Relaxed crystal structures

W3S7 (R-3m), relaxed in r2SCAN+rVV10:
{"group": "R-3m", "cell": {"a": 3.226, "c": 59.341}, "sites": [["W", "3a", 0, 0, 0], ["W", "6c", 0, 0, 0.1031], ["S", "3b", 0, 0, 0.5], ["S", "6c", 0, 0, 0.3073], ["S", "6c", 0, 0, 0.4105], ["S", "6c", 0, 0, 0.4624]]}

W3S7 (C2), relaxed in r2SCAN+rVV10:
{"group": "C2", "cell": {"a": 12.677, "b": 10.976, "c": 22.956, "beta": 85.98}, "sites": [["W", "2a", 0, 0, 0], ["W", "2a", 0, 0.5, 0], ["W", "4c", 0.25, 0, 0], ["W", "4c", 0.125, 0.25, 0], ["W", "4c", 0.375, 0.25, 0], ["S", "4c", -0.0087, 0.1667, 0.0683], ["S", "4c", 0.2413, 0.1667, 0.0683], ["S", "4c", 0.4913, 0.1667, 0.0683], ["S", "4c", 0.7413, 0.1667, 0.0683], ["S", "4c", 0.1163, 0.4167, 0.0683], ["S", "4c", 0.3663, 0.4167, 0.0683], ["S", "4c", 0.6163, 0.4167, 0.0683], ["S", "4c", 0.8663, 0.4167, 0.0683], ["W", "4c", -0.0346, 0.1668, 0.273], ["W", "4c", 0.2154, 0.1667, 0.2731], ["W", "4c", 0.4652, 0.1666, 0.2729], ["W", "4c", 0.7153, 0.1665, 0.2727], ["W", "4c", 0.0903, 0.4168, 0.2728], ["W", "4c", 0.3405, 0.4169, 0.2731], ["W", "4c", 0.5905, 0.4166, 0.2729], ["W", "4c", 0.8404, 0.4166, 0.2729], ["S", "4c", -0.0259, 0.0001, 0.2047], ["S", "4c", 0.2241, 0.0001, 0.2047], ["S", "4c", 0.4739, 0, 0.2046], ["S", "4c", 0.7242, -0.0002, 0.2046], ["S", "4c", 0.0991, 0.2499, 0.2047], ["S", "4c", 0.3489, 0.2502, 0.2048], ["S", "4c", 0.5989, 0.25, 0.2046], ["S", "4c", 0.8491, 0.2499, 0.2046], ["S", "4c", -0.0427, 0.0001, 0.3411], ["S", "4c", 0.207, -0.0003, 0.3413], ["S", "4c", 0.4567, -0.0001, 0.3413], ["S", "4c", 0.7064, 0.0001, 0.3412], ["S", "4c", 0.0818, 0.2505, 0.341], ["S", "4c", 0.3319, 0.2503, 0.3415], ["S", "4c", 0.5816, 0.2495, 0.341], ["S", "4c", 0.8311, 0.2498, 0.3412], ["S", "4c", 0.069, 0.28, 0.5211], ["S", "4c", 0.1771, 0.166, 0.4778], ["S", "4c", 0.1741, 0.9988, 0.5181], ["S", "4c", 0.0732, 0.8853, 0.4775]]}

W3S7 (P2), relaxed in r2SCAN+rVV10:
{"group": "P2", "cell": {"a": 9.449, "b": 5.495, "c": 23.235, "beta": 87.38}, "sites": [["W", "1a", 0, 0, 0], ["W", "2e", 0.3333, 0, 0], ["W", "1c", 0.5, 0.5, 0], ["W", "2e", 0.1667, 0.5, 0], ["S", "2e", -0.0076, 0.3329, 0.0675], ["S", "2e", 0.3258, 0.3329, 0.0675], ["S", "2e", 0.6591, 0.3329, 0.0675], ["S", "2e", 0.1591, 0.8329, 0.0675], ["S", "2e", 0.4924, 0.8329, 0.0675], ["S", "2e", 0.8257, 0.8329, 0.0675], ["W", "2e", -0.0302, 0.334, 0.2696], ["W", "2e", 0.303, 0.3335, 0.2695], ["W", "2e", 0.6365, 0.334, 0.2697], ["W", "2e", 0.1363, 0.833, 0.2693], ["W", "2e", 0.4698, 0.8338, 0.2695], ["W", "2e", 0.803, 0.8343, 0.2697], ["S", "2e", -0.0229, 0.0011, 0.2021], ["S", "2e", 0.3108, 0.0006, 0.202], ["S", "2e", 0.644, 0.0013, 0.2022], ["S", "2e", 0.144, 0.5, 0.202], ["S", "2e", 0.4775, 0.5006, 0.2021], ["S", "2e", 0.8106, 0.5012, 0.2022], ["S", "2e", -0.0372, 0.0004, 0.337], ["S", "2e", 0.2949, -0.0006, 0.3366], ["S", "2e", 0.6286, 0.0011, 0.3374], ["S", "2e", 0.129, 0.5007, 0.337], ["S", "2e", 0.462, 0.501, 0.337], ["S", "2e", 0.7956, 0.5021, 0.337], ["S", "1b", 0, 0.4319, 0.5], ["S", "1d", 0.5, 0.4546, 0.5], ["S", "2e", 0.1662, 0.2056, 0.5268], ["S", "2e", 0.3405, 0.2306, 0.468]]}

W3S7 (P63cm), relaxed in r2SCAN+rVV10:
{"group": "P6_3cm", "cell": {"a": 5.5, "c": 15.764}, "sites": [["W", "6c", 0.3448, 0, 0], ["S", "2a", 0, 0, 0.0942], ["S", "2a", 0, 0, 0.2814], ["S", "2a", 0, 0, 0.4053], ["S", "4b", "1/3", "2/3", 0.101], ["S", "4b", "1/3", "2/3", 0.3992]]}

W3S7 (Pmmn), relaxed in r2SCAN+rVV10:
{"group": "Pmmn", "origin": 2, "cell": {"a": 3.12, "b": 12.04, "c": 11.41}, "sites": [["W", "2a", 0.25, 0.25, 0.194], ["W", "2a", 0.25, 0.25, 0.7073], ["W", "2b", 0.25, 0.75, 0.0489], ["S", "2b", 0.25, 0.75, 0.4485], ["S", "4e", 0.25, 0.1208, 0.0328], ["S", "4e", 0.25, 0.6188, 0.2121], ["S", "4e", 0.25, 0.6249, 0.7207]]}

W3S7 (P1), relaxed in r2SCAN+rVV10:
{"group": "P1", "cell": {"a": 6.339, "b": 5.49, "c": 44.635, "alpha": 93.37, "beta": 89.93, "gamma": 90.02}, "sites": [["W", "1a", 0, 0, 0], ["W", "1a", 0.5007, 0.0006, 0.0002], ["W", "1a", 0.2502, 0.4995, 0.0001], ["W", "1a", 0.75, 0.5003, 0], ["W", "1a", -0.0007, 0.4007, 0.1403], ["W", "1a", 0.4993, 0.4007, 0.1403], ["W", "1a", 0.2493, 0.9007, 0.1403], ["W", "1a", 0.7493, 0.9007, 0.1403], ["W", "1a", -0.002, 0.1341, 0.2805], ["W", "1a", 0.498, 0.1341, 0.2805], ["W", "1a", 0.248, 0.6341, 0.2805], ["W", "1a", 0.748, 0.6341, 0.2805], ["W", "1a", -0.0032, 0.5344, 0.4207], ["W", "1a", 0.4968, 0.5344, 0.4207], ["W", "1a", 0.2468, 1.0344, 0.4207], ["W", "1a", 0.7468, 1.0344, 0.4207], ["W", "1a", -0.0044, 0.2678, 0.5609], ["W", "1a", 0.4956, 0.2678, 0.5609], ["W", "1a", 0.2456, 0.7678, 0.5609], ["W", "1a", 0.7456, 0.7678, 0.5609], ["W", "1a", 0.2442, 0.169, 0.7011], ["W", "1a", 0.7439, 0.1679, 0.701], ["W", "1a", 0.4948, 0.6683, 0.7012], ["W", "1a", 0.9943, 0.6683, 0.7012], ["S", "1a", 0.0001, 0.3168, 0.9649], ["S", "1a", 0.5005, 0.3166, 0.9649], ["S", "1a", 0.2517, 0.8165, 0.9653], ["S", "1a", 0.7498, 0.8171, 0.9649], ["S", "1a", -0.0004, 0.35, 0.0351], ["S", "1a", 0.5, 0.3506, 0.0352], ["S", "1a", 0.2497, 0.8501, 0.0352], ["S", "1a", 0.7502, 0.8501, 0.0352], ["S", "1a", -0.0004, 0.0506, 0.1052], ["S", "1a", 0.4996, 0.0506, 0.1052], ["S", "1a", 0.2496, 0.5506, 0.1052], ["S", "1a", 0.7496, 0.5506, 0.1052], ["S", "1a", -0.001, 0.0841, 0.1754], ["S", "1a", 0.499, 0.0841, 0.1754], ["S", "1a", 0.249, 0.5841, 0.1754], ["S", "1a", 0.749, 0.5841, 0.1754], ["S", "1a", -0.0017, 0.4506, 0.2454], ["S", "1a", 0.4983, 0.4506, 0.2454], ["S", "1a", 0.2483, 0.9506, 0.2454], ["S", "1a", 0.7483, 0.9506, 0.2454], ["S", "1a", -0.0023, 0.4841, 0.3156], ["S", "1a", 0.4977, 0.4841, 0.3156], ["S", "1a", 0.2477, 0.9841, 0.3156], ["S", "1a", 0.7477, 0.9841, 0.3156], ["S", "1a", -0.0029, 0.1843, 0.3856], ["S", "1a", 0.4971, 0.1843, 0.3856], ["S", "1a", 0.2471, 0.6843, 0.3856], ["S", "1a", 0.7471, 0.6843, 0.3856], ["S", "1a", -0.0035, 0.2178, 0.4558], ["S", "1a", 0.4965, 0.2178, 0.4558], ["S", "1a", 0.2465, 0.7178, 0.4558], ["S", "1a", 0.7465, 0.7178, 0.4558], ["S", "1a", -0.0041, 0.5844, 0.5258], ["S", "1a", 0.4959, 0.5844, 0.5258], ["S", "1a", 0.2459, 1.0844, 0.5258], ["S", "1a", 0.7459, 1.0844, 0.5258], ["S", "1a", -0.0047, 0.6179, 0.596], ["S", "1a", 0.4952, 0.6179, 0.5959], ["S", "1a", 0.2452, 1.1179, 0.596], ["S", "1a", 0.7452, 1.1179, 0.596], ["S", "1a", -0.0055, 0.3185, 0.666], ["S", "1a", 0.4943, 0.3187, 0.666], ["S", "1a", 0.2449, 0.8183, 0.6661], ["S", "1a", 0.7448, 0.8175, 0.666], ["S", "1a", 0.2446, -0.147, 0.7361], ["S", "1a", 0.7445, -0.1477, 0.7363], ["S", "1a", 0.4945, 0.3511, 0.7362], ["S", "1a", 0.9925, 0.3506, 0.7361], ["S", "1a", 0.0901, 0.6823, 0.8976], ["S", "1a", 0.1861, 0.6038, 0.801], ["S", "1a", 0.5006, 1.0202, 0.8772], ["S", "1a", 0.5138, 0.0249, 0.831], ["S", "1a", 0.1928, 1.0328, 0.8916], ["S", "1a", 0.4967, 0.6751, 0.8125], ["S", "1a", 0.8913, 0.583, 0.8627], ["S", "1a", 1.0604, 0.3768, 0.8312]]}

W3S7 (C2), relaxed in r2SCAN+rVV10:
{"group": "C2", "cell": {"a": 5.482, "b": 9.525, "c": 30.072, "beta": 93.53}, "sites": [["W", "4c", 0.2018, 0, 0.1041], ["W", "4c", 0.2018, 0.3333, 0.1041], ["W", "4c", 0.2018, 0.6666, 0.1041], ["W", "4c", 0.2285, 0.1664, 0.6854], ["W", "4c", 0.2284, 0.5, 0.6853], ["W", "4c", 0.2291, 0.8334, 0.6854], ["S", "4c", 0.087, 0.5, 0.2625], ["S", "4c", 0.0873, 0.8333, 0.2626], ["S", "4c", 0.0875, 0.1665, 0.2626], ["S", "4c", 0.1097, 0.9931, 0.4737], ["S", "4c", 0.1141, 0.3333, 0.8439], ["S", "4c", 0.1141, 0.6666, 0.8439], ["S", "4c", 0.1142, 1, 0.8439], ["S", "4c", 0.1264, 0.3364, 0.5265], ["S", "4c", 0.1219, 0.8328, 0.3664], ["S", "4c", 0.1226, 0.1669, 0.3667], ["S", "4c", 0.1227, 0.5002, 0.3668], ["S", "4c", 0.1494, 0, 0.948], ["S", "4c", 0.1494, 0.3333, 0.948], ["S", "4c", 0.1494, 0.6666, 0.948]]}
